Relaxed structures from a DFT study of H2S adsorbed on hydroxylated α-Al2O3(1-102), with 4.1 terminal OH and 4.1 bridging OH per nm²

They can include metastable forms and reference structures, such as a clean host or a free molecule. Learned potentials proposed many of the starting structures, and made any amorphous part.

A slab (Al60H22O100S), relaxed in r2SCAN+rVV10 with the first 65 atoms held:
183
Lattice="10.7983 0 0 0.6738 11.2722 0 0 0 30" pbc="T T F"
H 9.309 0.597 5
H 5.128 2.852 5.002
H 0.938 5.106 5
H 7.551 7.364 5.001
H 3.372 9.616 5.002
O 9.184 0.006 5.743
O 5 2.26 5.744
O 0.815 4.515 5.743
O 7.428 6.771 5.744
O 3.245 9.024 5.744
H 6.199 1.309 6.363
H 2.016 3.564 6.362
H 8.631 5.818 6.363
H 4.444 8.073 6.362
H 11.059 10.328 6.363
O 6.59 0.655 7.027
O 2.405 2.909 7.026
O 9.019 5.164 7.027
O 4.834 7.418 7.027
O 0.65 9.673 7.026
O 1.938 0.255 7.116
O 8.552 2.51 7.116
O 4.368 4.764 7.116
O 10.981 7.018 7.116
O 6.796 9.273 7.116
Al 8.48 0.653 7.254
Al 4.296 2.907 7.255
Al 10.91 5.162 7.255
Al 6.725 7.416 7.255
Al 2.541 9.671 7.255
Al 1.013 1.689 7.575
Al 7.627 3.944 7.575
Al 3.443 6.198 7.575
Al 10.056 8.452 7.575
Al 5.872 10.707 7.576
O 10.252 0.896 8.113
O 4.387 1.123 8.067
O 6.068 3.151 8.114
O 0.202 3.378 8.067
O 1.883 5.405 8.114
O 6.816 5.633 8.067
O 8.497 7.659 8.114
O 2.631 7.887 8.067
O 4.312 9.914 8.114
O 9.245 10.141 8.067
Al 2.867 0.288 8.807
Al 9.481 2.543 8.807
Al 5.297 4.797 8.807
Al 1.112 7.052 8.807
Al 7.726 9.306 8.807
Al 6.195 1.466 8.877
Al 2.01 3.721 8.877
Al 8.624 5.976 8.878
Al 4.439 8.23 8.877
Al 11.053 10.484 8.877
O 7.992 1.322 9.22
O 1.819 1.793 9.235
O 3.807 3.576 9.22
O 8.433 4.047 9.235
O 10.421 5.831 9.22
O 4.249 6.301 9.235
O 6.236 8.085 9.22
O 10.862 8.556 9.235
O 2.051 10.34 9.22
O 6.678 10.811 9.236
O 10.096 2.151 10.536
O 5.912 4.409 10.534
O 1.725 6.666 10.536
O 8.339 8.919 10.542
O 4.158 11.172 10.537
O 5.494 1.72 10.557
O 1.307 3.977 10.555
O 7.921 6.234 10.558
O 3.737 8.486 10.556
O 10.349 10.735 10.56
Al 8.585 0.919 10.901
Al 1.106 2.057 10.929
Al 4.405 3.178 10.899
Al 7.72 4.314 10.929
Al 11.014 5.434 10.9
Al 3.533 6.571 10.927
Al 6.837 7.696 10.905
Al 10.143 8.825 10.93
Al 2.647 9.943 10.901
Al 5.97 11.075 10.933
O 7.099 0.09 11.636
O 1.231 0.346 11.611
O 2.914 2.348 11.627
O 7.844 2.599 11.606
O 9.525 4.602 11.627
O 3.66 4.859 11.606
O 5.343 6.86 11.628
O 10.272 7.114 11.61
O 1.155 9.115 11.635
O 6.094 9.367 11.622
Al 3.048 0.636 12.304
Al 6.353 1.769 12.341
Al 9.65 2.888 12.303
Al 2.169 4.029 12.33
Al 5.468 5.148 12.302
Al 8.78 6.285 12.34
Al 1.279 7.402 12.308
Al 4.604 8.533 12.341
Al 7.896 9.657 12.345
Al 11.214 10.785 12.346
O 4.855 0.535 12.707
O 9.449 0.968 12.683
O 0.662 2.798 12.696
O 5.265 3.229 12.676
O 7.274 5.05 12.697
O 1.079 5.485 12.678
O 3.089 7.305 12.699
O 7.698 7.742 12.695
O 9.706 9.564 12.724
O 3.511 9.991 12.676
O 2.327 0.905 13.994
O 6.955 1.378 14.019
O 8.931 3.155 13.989
O 2.762 3.632 14.014
O 4.748 5.411 13.993
O 9.379 5.88 14.017
O 0.559 7.668 14.001
O 5.195 8.14 14.021
O 1.014 10.407 14.036
O 7.219 9.913 14.059
Al 4.557 3.489 14.349
Al 5.491 0.125 14.443
Al 8.741 1.215 14.358
Al 1.284 2.409 14.419
Al 7.881 4.657 14.423
Al 0.377 5.742 14.355
Al 3.702 6.91 14.422
Al 7.006 8.023 14.389
Al 2.821 10.248 14.351
Al 10.284 9.158 14.46
O 10.56 1.585 15.149
O 4.683 1.813 15.111
O 0.512 4.059 15.118
O 7.113 6.305 15.117
O 2.93 8.563 15.112
O 6.364 3.829 15.164
O 2.181 6.082 15.164
O 8.797 8.311 15.22
O 4.615 10.587 15.162
O 9.563 10.834 15.189
Al 3.142 1.008 15.646
Al 9.754 3.265 15.626
Al 5.555 5.519 15.652
Al 1.375 7.767 15.653
Al 8.013 10.023 15.888
Al 11.357 11.052 15.919
Al 6.432 2.055 15.965
Al 2.277 4.298 15.977
Al 8.883 6.529 15.974
Al 4.682 8.798 15.965
O 6.35 0.219 16.119
O 2.203 2.436 16.121
O 8.819 4.677 16.105
O 4.614 6.94 16.115
O 11.258 9.199 16.122
O 8.343 2.059 16.2
O 4.163 4.297 16.204
O 10.778 6.548 16.212
O 6.549 8.769 16.216
O 2.43 11.061 16.21
H 8.7 1.449 16.88
H 4.555 3.646 16.868
H 0.363 5.898 16.878
H 6.872 8.109 16.884
H 2.823 10.389 16.862
O 10.111 0.415 17.531
O 5.763 2.705 17.494
O 1.58 4.94 17.493
O 8.172 7.018 17.539
O 3.977 9.447 17.481
H 10.781 0.717 18.15
H 8.009 6.291 18.144
H 9.73 10.745 18.095
H 5.616 2.089 18.214
H 3.823 8.846 18.211
H 9.26 8.752 18.217
H 1.529 4.385 18.27
S 8.584 9.914 18.261

A slab (Al60H22O100S), relaxed in r2SCAN+rVV10 with the first 65 atoms held:
183
Lattice="10.7983 0 0 0.6738 11.2722 0 0 0 30" pbc="T T F"
H 9.309 0.597 5
H 5.128 2.852 5.002
H 0.938 5.106 5
H 7.551 7.364 5.001
H 3.372 9.616 5.002
O 9.184 0.006 5.743
O 5 2.26 5.744
O 0.815 4.515 5.743
O 7.428 6.771 5.744
O 3.245 9.024 5.744
H 6.199 1.309 6.363
H 2.016 3.564 6.362
H 8.631 5.818 6.363
H 4.444 8.073 6.362
H 11.059 10.328 6.363
O 6.59 0.655 7.027
O 2.405 2.909 7.026
O 9.019 5.164 7.027
O 4.834 7.418 7.027
O 0.65 9.673 7.026
O 1.938 0.255 7.116
O 8.552 2.51 7.116
O 4.368 4.764 7.116
O 10.981 7.018 7.116
O 6.796 9.273 7.116
Al 8.48 0.653 7.254
Al 4.296 2.907 7.255
Al 10.91 5.162 7.255
Al 6.725 7.416 7.255
Al 2.541 9.671 7.255
Al 1.013 1.689 7.575
Al 7.627 3.944 7.575
Al 3.443 6.198 7.575
Al 10.056 8.452 7.575
Al 5.872 10.707 7.576
O 10.252 0.896 8.113
O 4.387 1.123 8.067
O 6.068 3.151 8.114
O 0.202 3.378 8.067
O 1.883 5.405 8.114
O 6.816 5.633 8.067
O 8.497 7.659 8.114
O 2.631 7.887 8.067
O 4.312 9.914 8.114
O 9.245 10.141 8.067
Al 2.867 0.288 8.807
Al 9.481 2.543 8.807
Al 5.297 4.797 8.807
Al 1.112 7.052 8.807
Al 7.726 9.306 8.807
Al 6.195 1.466 8.877
Al 2.01 3.721 8.877
Al 8.624 5.976 8.878
Al 4.439 8.23 8.877
Al 11.053 10.484 8.877
O 7.992 1.322 9.22
O 1.819 1.793 9.235
O 3.807 3.576 9.22
O 8.433 4.047 9.235
O 10.421 5.831 9.22
O 4.249 6.301 9.235
O 6.236 8.085 9.22
O 10.862 8.556 9.235
O 2.051 10.34 9.22
O 6.678 10.811 9.236
O 10.095 2.149 10.538
O 5.911 4.41 10.534
O 1.724 6.665 10.537
O 8.34 8.919 10.541
O 4.159 11.173 10.535
O 5.493 1.721 10.557
O 1.306 3.977 10.557
O 7.922 6.234 10.558
O 3.737 8.485 10.556
O 10.35 10.735 10.561
Al 8.584 0.919 10.901
Al 1.106 2.058 10.93
Al 4.405 3.181 10.899
Al 7.719 4.314 10.93
Al 11.012 5.434 10.901
Al 3.533 6.572 10.928
Al 6.838 7.696 10.906
Al 10.143 8.823 10.929
Al 2.65 9.941 10.9
Al 5.97 11.074 10.933
O 7.1 0.09 11.635
O 1.233 0.346 11.611
O 2.913 2.351 11.628
O 7.845 2.598 11.609
O 9.524 4.599 11.624
O 3.659 4.86 11.608
O 5.343 6.861 11.629
O 10.272 7.114 11.61
O 1.157 9.115 11.638
O 6.093 9.367 11.62
Al 3.049 0.639 12.302
Al 6.349 1.771 12.338
Al 9.65 2.887 12.304
Al 2.168 4.032 12.332
Al 5.468 5.151 12.307
Al 8.778 6.285 12.34
Al 1.279 7.399 12.311
Al 4.608 8.529 12.343
Al 7.895 9.657 12.345
Al 11.215 10.784 12.342
O 4.855 0.534 12.705
O 9.452 0.966 12.688
O 0.66 2.797 12.702
O 5.262 3.232 12.676
O 7.273 5.048 12.697
O 1.077 5.486 12.681
O 3.088 7.306 12.703
O 7.698 7.743 12.695
O 9.71 9.565 12.724
O 3.517 9.99 12.672
O 2.328 0.908 13.994
O 6.948 1.38 14.015
O 8.932 3.142 13.997
O 2.76 3.637 14.017
O 4.749 5.415 14.001
O 9.378 5.87 14.006
O 0.553 7.667 14.006
O 5.196 8.144 14.024
O 1.029 10.412 14.033
O 7.227 9.917 14.054
Al 2.846 10.241 14.344
Al 5.501 0.115 14.44
Al 8.727 1.215 14.354
Al 1.288 2.417 14.424
Al 4.556 3.502 14.351
Al 7.885 4.665 14.425
Al 0.363 5.742 14.358
Al 3.702 6.912 14.431
Al 7.013 8.037 14.399
Al 10.262 9.138 14.455
O 4.68 1.819 15.103
O 0.511 4.058 15.124
O 7.115 6.308 15.119
O 2.927 8.565 15.115
O 10.563 1.581 15.181
O 6.36 3.833 15.165
O 2.167 6.086 15.175
O 8.799 8.31 15.216
O 4.617 10.589 15.16
O 9.575 10.844 15.19
Al 3.148 1.012 15.64
Al 9.753 3.269 15.633
Al 5.562 5.526 15.673
Al 1.369 7.766 15.658
Al 11.385 11.037 15.828
Al 8.024 10.022 15.943
Al 6.405 2.063 15.954
Al 2.274 4.304 15.988
Al 8.845 6.526 16.025
Al 4.7 8.794 15.971
O 6.345 0.224 16.117
O 2.205 2.436 16.125
O 8.82 4.676 16.097
O 4.606 6.943 16.117
O 11.256 9.207 16.115
O 8.318 2.069 16.203
O 4.159 4.303 16.211
O 10.752 6.561 16.241
O 6.555 8.771 16.218
O 2.435 11.064 16.211
H 8.557 1.459 16.914
H 4.549 3.649 16.875
H 11.143 5.904 16.894
H 6.923 8.076 16.866
H 2.835 10.381 16.854
O 5.739 2.696 17.491
O 1.569 4.941 17.499
O 7.954 6.962 17.501
O 3.975 9.455 17.48
O 10.245 0.362 17.584
H 10.179 10.996 17.999
H 0.181 0.472 18.196
H 5.58 2.084 18.21
H 8.363 7.436 18.228
H 3.838 8.847 18.208
S 8.755 9.879 18.22
H 1.525 4.399 18.286
H 7.806 10.721 18.662

A slab (Al60H22O100S), relaxed in r2SCAN+rVV10 with the first 65 atoms held:
183
Lattice="10.7983 0 0 0.6738 11.2722 0 0 0 30" pbc="T T F"
H 9.309 0.597 5
H 5.128 2.852 5.002
H 0.938 5.106 5
H 7.551 7.364 5.001
H 3.372 9.616 5.002
O 9.184 0.006 5.743
O 5 2.26 5.744
O 0.815 4.515 5.743
O 7.428 6.771 5.744
O 3.245 9.024 5.744
H 6.199 1.309 6.363
H 2.016 3.564 6.362
H 8.631 5.818 6.363
H 4.444 8.073 6.362
H 11.059 10.328 6.363
O 6.59 0.655 7.027
O 2.405 2.909 7.026
O 9.019 5.164 7.027
O 4.834 7.418 7.027
O 0.65 9.673 7.026
O 1.938 0.255 7.116
O 8.552 2.51 7.116
O 4.368 4.764 7.116
O 10.981 7.018 7.116
O 6.796 9.273 7.116
Al 8.48 0.653 7.254
Al 4.296 2.907 7.255
Al 10.91 5.162 7.255
Al 6.725 7.416 7.255
Al 2.541 9.671 7.255
Al 1.013 1.689 7.575
Al 7.627 3.944 7.575
Al 3.443 6.198 7.575
Al 10.056 8.452 7.575
Al 5.872 10.707 7.576
O 10.252 0.896 8.113
O 4.387 1.123 8.067
O 6.068 3.151 8.114
O 0.202 3.378 8.067
O 1.883 5.405 8.114
O 6.816 5.633 8.067
O 8.497 7.659 8.114
O 2.631 7.887 8.067
O 4.312 9.914 8.114
O 9.245 10.141 8.067
Al 2.867 0.288 8.807
Al 9.481 2.543 8.807
Al 5.297 4.797 8.807
Al 1.112 7.052 8.807
Al 7.726 9.306 8.807
Al 6.195 1.466 8.877
Al 2.01 3.721 8.877
Al 8.624 5.976 8.878
Al 4.439 8.23 8.877
Al 11.053 10.484 8.877
O 7.992 1.322 9.22
O 1.819 1.793 9.235
O 3.807 3.576 9.22
O 8.433 4.047 9.235
O 10.421 5.831 9.22
O 4.249 6.301 9.235
O 6.236 8.085 9.22
O 10.862 8.556 9.235
O 2.051 10.34 9.22
O 6.678 10.811 9.236
O 10.095 2.154 10.536
O 5.914 4.409 10.537
O 1.724 6.666 10.535
O 8.336 8.915 10.543
O 4.16 11.171 10.537
O 5.495 1.719 10.558
O 1.308 3.978 10.554
O 7.921 6.232 10.562
O 3.737 8.487 10.556
O 10.347 10.737 10.558
Al 8.584 0.92 10.902
Al 1.106 2.057 10.929
Al 4.407 3.176 10.898
Al 7.721 4.312 10.929
Al 11.015 5.434 10.899
Al 3.534 6.571 10.927
Al 6.835 7.697 10.906
Al 10.14 8.826 10.931
Al 2.646 9.944 10.901
Al 5.971 11.075 10.934
O 7.099 0.089 11.637
O 1.231 0.347 11.608
O 2.917 2.348 11.626
O 7.843 2.601 11.608
O 9.525 4.605 11.633
O 3.663 4.859 11.606
O 5.343 6.86 11.628
O 10.272 7.112 11.613
O 1.153 9.114 11.629
O 6.093 9.366 11.624
Al 3.05 0.635 12.306
Al 6.354 1.765 12.346
Al 9.652 2.885 12.304
Al 2.174 4.025 12.328
Al 5.467 5.148 12.303
Al 8.779 6.285 12.339
Al 1.278 7.408 12.306
Al 4.6 8.536 12.34
Al 11.211 10.787 12.342
Al 7.895 9.658 12.351
O 4.857 0.534 12.711
O 9.447 0.971 12.68
O 0.665 2.8 12.693
O 5.268 3.23 12.679
O 7.276 5.055 12.71
O 1.085 5.485 12.673
O 3.087 7.305 12.698
O 7.697 7.737 12.704
O 9.704 9.559 12.717
O 3.507 9.992 12.678
O 2.326 0.908 13.99
O 6.956 1.375 14.023
O 8.935 3.16 13.988
O 2.768 3.637 14.012
O 4.756 5.414 13.997
O 9.39 5.887 14.028
O 0.559 7.671 14.005
O 5.189 8.139 14.02
O 1.005 10.396 14.022
O 7.219 9.906 14.066
Al 0.411 5.734 14.348
Al 8.743 1.211 14.365
Al 1.281 2.407 14.419
Al 4.562 3.478 14.355
Al 7.869 4.624 14.423
Al 3.702 6.909 14.418
Al 7 8.038 14.393
Al 2.797 10.263 14.351
Al 5.498 0.122 14.455
Al 10.294 9.187 14.458
O 10.563 1.581 15.134
O 4.69 1.809 15.122
O 0.51 4.057 15.115
O 2.922 8.568 15.109
O 6.365 3.829 15.17
O 2.187 6.082 15.163
O 7.126 6.317 15.163
O 8.802 8.295 15.231
O 4.608 10.591 15.162
O 9.555 10.819 15.161
Al 3.14 1.011 15.647
Al 9.753 3.245 15.641
Al 5.55 5.518 15.655
Al 1.369 7.781 15.655
Al 8.94 6.506 15.839
Al 4.645 8.817 15.942
Al 8.046 10.038 15.942
Al 6.462 2.042 15.99
Al 2.28 4.291 15.975
Al 11.329 11.088 15.99
O 6.348 0.212 16.133
O 2.207 2.441 16.11
O 8.826 4.679 16.108
O 4.617 6.948 16.117
O 11.254 9.214 16.139
O 8.362 2.04 16.198
O 4.166 4.3 16.21
O 10.794 6.545 16.211
O 6.513 8.796 16.197
O 2.419 11.066 16.195
H 8.824 1.41 16.863
H 4.563 3.646 16.872
H 0.394 5.879 16.864
H 6.698 8.171 16.91
H 2.798 10.417 16.867
O 10.061 0.598 17.48
O 5.774 2.725 17.498
O 1.567 4.937 17.488
O 3.99 9.438 17.489
O 8.337 6.873 17.606
H 8.543 7.815 18.009
H 9.707 0.028 18.17
H 5.643 2.133 18.24
H 1.429 4.323 18.211
H 8.479 6.163 18.241
H 3.791 8.812 18.187
S 8.693 9.679 18.214
H 7.467 9.961 18.688
